Relaxed crystal structures

LaAgAs2 (Pbcm), relaxed in r2SCAN:
{"group": "Pbcm", "cell": {"a": 5.866, "b": 21.521, "c": 5.836}, "sites": [["La", "4d", 0.013, 0.114, 0.25], ["La", "4d", 0.4854, 0.8804, 0.25], ["Ag", "4c", 0.2634, 0.25, 0], ["Ag", "4c", 0.7672, 0.25, 0], ["As", "4d", 0.0148, 0.3362, 0.25], ["As", "4d", 0.4856, 0.6649, 0.25], ["As", "8e", 0.2871, 0.0015, 0.5353]]}

AgAlTe2 (I-42d), relaxed in r2SCANh:
{"group": "I-42d", "cell": {"a": 6.381, "c": 12.036}, "sites": [["Ag", "4a", 0, 0, 0], ["Al", "4b", 0, 0, 0.5], ["Te", "8d", 0.2734, 0.25, 0.125]]}

CsAgTe2 (C2/m), relaxed in r2SCAN:
{"group": "C2/m", "cell": {"a": 10.848, "b": 7.358, "c": 7.685, "beta": 95.64}, "sites": [["Cs", "4i", 0.2214, 0, 0.6965], ["Ag", "4g", 0, 0.2987, 0], ["Te", "4i", 0.1306, 0, 0.1751], ["Te", "4i", 0.3889, 0, 0.2618]]}
